Relaxed structures: P42/nmc ZrO2(101) on P3121 BiPO4(10-10)

2 cells of ZrO2(101) on 1 of BiPO4(10-10), with [10-1] along [0001]; the film is strained by +1.9% and −3.3% in the plane and +1.5% along its normal. The learned potential PET-MAD placed the film on the substrate, for up to three pairs of terminations. DFT then relaxed up to 6 Å on each side of the interface, with the rest of the substrate held and the rest of the film rigid, and the same atoms of each slab alone.

The interface (9 Bi, 92 O, 9 P and 28 Zr atoms), relaxed in r2SCAN+rVV10:
138
Lattice="6.4439 0 0 0 6.9527 0 0 0 53.76" pbc="T T F"
O 3.152 1.687 7.278
O 5.154 0.032 7.566
P 4.286 1.02 8.259
Bi 1.47 1.081 8.452
O 5.226 2.151 8.818
O 3.207 4.658 9.316
O 3.346 0.531 9.44
O 1.252 2.928 9.545
Bi 5.245 3.725 10.285
P 2.279 3.914 10.287
O 3.274 3.066 11.162
O 1.354 4.788 11.154
O 5.623 1.937 11.648
O 5.333 4.829 12.503
O 0.816 0.257 12.584
P 0 1.528 12.891
Bi 3.222 1.666 13.131
O 3.268 6.088 13.246
O 1.028 2.611 13.266
Bi 1.074 5.143 13.381
P 4.296 5.004 13.621
O 3.454 3.75 13.899
O 5.416 1.31 14.017
O 5.138 5.39 14.845
O 2.99 1.289 15.32
O 1.12 6.508 15.515
Bi 5.37 0.144 16.267
P 2.148 0.421 16.267
O 3.176 6.508 17.018
O 1.306 1.289 17.213
O 5.602 5.39 17.688
O 5.323 1.31 18.516
O 0.842 3.75 18.634
P 0 5.004 18.912
Bi 3.222 5.143 19.152
O 3.268 2.611 19.267
O 1.028 6.088 19.287
Bi 1.074 1.666 19.402
P 4.303 1.539 19.645
O 3.473 0.276 19.946
O 5.42 4.777 20.046
O 5.161 1.978 20.835
O 3.02 4.704 21.344
O 1.108 3.019 21.579
Bi 5.488 3.671 22.256
P 1.963 4.131 22.309
O 0.928 5.113 22.813
O 5.694 1.734 23.375
O 2.802 3.445 23.427
Bi 2.232 1.613 24.603
P 5.695 1.849 24.902
O 6.374 3.203 25.215
O 4.251 1.819 25.419
O 0.067 0.704 25.519
O 2.028 2.311 26.508
O 1.563 5.596 26.703
O 4.479 3.959 27.117
Zr 0.422 3.822 27.317
O 4.536 0.155 27.398
Zr 0.287 0.157 27.771
Zr 3.763 2.106 27.75
Zr 3.346 5.505 27.765
O 6.034 2.129 28.08
O 6.184 5.32 28.501
O 2.212 0.425 28.582
O 2.177 3.731 28.573
O 3.851 2.102 29.784
O 3.744 5.493 29.782
O 6.441 0.335 29.98
O 0.188 3.731 30.394
Zr 2.535 0.304 30.677
Zr 2.418 3.782 30.682
Zr 5.672 5.479 30.707
Zr 5.682 2.044 30.779
O 1.65 1.982 31.322
O 1.587 5.577 31.274
O 4.376 0.293 31.624
O 4.329 3.805 31.639
O 5.912 2.041 32.801
O 5.912 5.517 32.801
O 2.221 0.296 33.126
O 2.221 3.772 33.126
Zr 4.598 0.299 33.709
Zr 1.335 2.034 33.727
Zr 4.598 3.776 33.709
Zr 1.335 5.511 33.727
O 3.72 2.039 34.318
O 3.72 5.516 34.318
O 0.023 0.296 34.635
O 0.023 3.772 34.635
O 1.552 2.041 35.802
O 1.552 5.517 35.802
O 4.304 0.296 36.127
O 4.304 3.772 36.127
Zr 0.237 0.299 36.711
Zr 3.419 2.034 36.729
Zr 0.237 3.776 36.711
Zr 3.419 5.511 36.729
O 5.804 2.039 37.319
O 5.804 5.516 37.319
O 2.107 0.296 37.636
O 2.107 3.772 37.636
O 3.636 2.041 38.803
O 3.636 5.517 38.803
O 6.388 0.296 39.128
O 6.388 3.772 39.128
Zr 2.321 0.299 39.712
Zr 5.503 2.034 39.73
Zr 2.321 3.776 39.712
Zr 5.503 5.511 39.73
O 1.444 2.039 40.32
O 1.444 5.516 40.32
O 4.191 0.296 40.638
O 4.191 3.772 40.638
O 5.721 2.035 41.797
O 5.721 5.512 41.797
O 2.075 0.299 42.092
O 2.075 3.775 42.092
Zr 4.487 0.298 42.742
Zr 1.169 2.038 42.653
Zr 4.487 3.774 42.742
Zr 1.169 5.514 42.653
O 3.568 2.037 43.341
O 3.568 5.513 43.341
O 6.367 0.298 43.592
O 6.367 3.775 43.592
O 1.424 2.036 44.703
O 1.424 5.513 44.703
O 4.282 0.296 45.057
O 4.282 3.772 45.057
Zr 3.237 2.033 45.569
Zr 3.237 5.509 45.569
Zr 0.197 0.297 45.705
Zr 0.197 3.773 45.705
O 5.823 2.036 46.418
O 5.823 5.513 46.418
O 2.16 0.3 46.505
O 2.16 3.776 46.505

The strained slab of P42/nmc ZrO2(101) alone (56 O and 28 Zr atoms), relaxed in r2SCAN+rVV10:
84
Lattice="6.4439 0 0 0 6.9527 0 0 0 33.6" pbc="T T F"
O 1.453 2.026 7.024
O 1.453 5.5 7.023
O 4.236 0.286 7.107
O 4.234 3.763 7.106
Zr 3.414 2.025 7.819
Zr 3.413 5.501 7.819
Zr 0.363 0.285 7.947
Zr 0.366 3.761 7.946
O 5.762 2.024 8.463
O 5.762 5.5 8.463
O 2.195 0.286 8.803
O 2.196 3.763 8.804
O 3.684 2.025 9.931
O 3.684 5.502 9.931
O 0.059 0.286 10.168
O 0.06 3.762 10.168
Zr 5.574 2.024 10.778
Zr 5.574 5.5 10.778
Zr 2.443 0.285 10.857
Zr 2.443 3.761 10.858
O 1.534 2.023 11.429
O 1.534 5.499 11.429
O 4.344 0.288 11.716
O 4.344 3.764 11.715
O 5.872 2.028 12.881
O 5.872 5.505 12.881
O 2.181 0.283 13.206
O 2.181 3.76 13.206
Zr 4.558 0.287 13.79
Zr 1.296 2.022 13.807
Zr 4.558 3.763 13.79
Zr 1.296 5.498 13.807
O 3.68 2.027 14.398
O 3.68 5.503 14.398
O 6.427 0.283 14.715
O 6.427 3.76 14.715
O 1.512 2.028 15.882
O 1.512 5.505 15.882
O 4.264 0.283 16.207
O 4.264 3.76 16.207
Zr 0.198 0.287 16.791
Zr 3.379 2.022 16.809
Zr 0.198 3.763 16.791
Zr 3.379 5.498 16.809
O 5.764 2.027 17.399
O 5.764 5.503 17.399
O 2.067 0.283 17.716
O 2.067 3.76 17.716
O 3.596 2.028 18.883
O 3.596 5.505 18.883
O 6.348 0.283 19.209
O 6.348 3.76 19.209
Zr 2.281 0.287 19.792
Zr 5.463 2.022 19.81
Zr 2.281 3.763 19.792
Zr 5.463 5.498 19.81
O 1.404 2.027 20.401
O 1.404 5.503 20.401
O 4.151 0.283 20.718
O 4.151 3.76 20.718
O 5.681 2.023 21.877
O 5.681 5.499 21.877
O 2.035 0.286 22.172
O 2.035 3.763 22.172
Zr 1.129 2.025 22.733
Zr 1.129 5.501 22.733
Zr 4.447 0.285 22.822
Zr 4.447 3.761 22.822
O 3.528 2.024 23.421
O 3.528 5.5 23.421
O 6.327 0.285 23.672
O 6.327 3.762 23.672
O 1.384 2.024 24.783
O 1.384 5.5 24.783
O 4.242 0.283 25.137
O 4.242 3.76 25.137
Zr 3.197 2.02 25.649
Zr 3.197 5.496 25.649
Zr 0.157 0.284 25.785
Zr 0.157 3.761 25.785
O 5.783 2.024 26.498
O 5.783 5.5 26.498
O 2.12 0.287 26.585
O 2.12 3.764 26.585
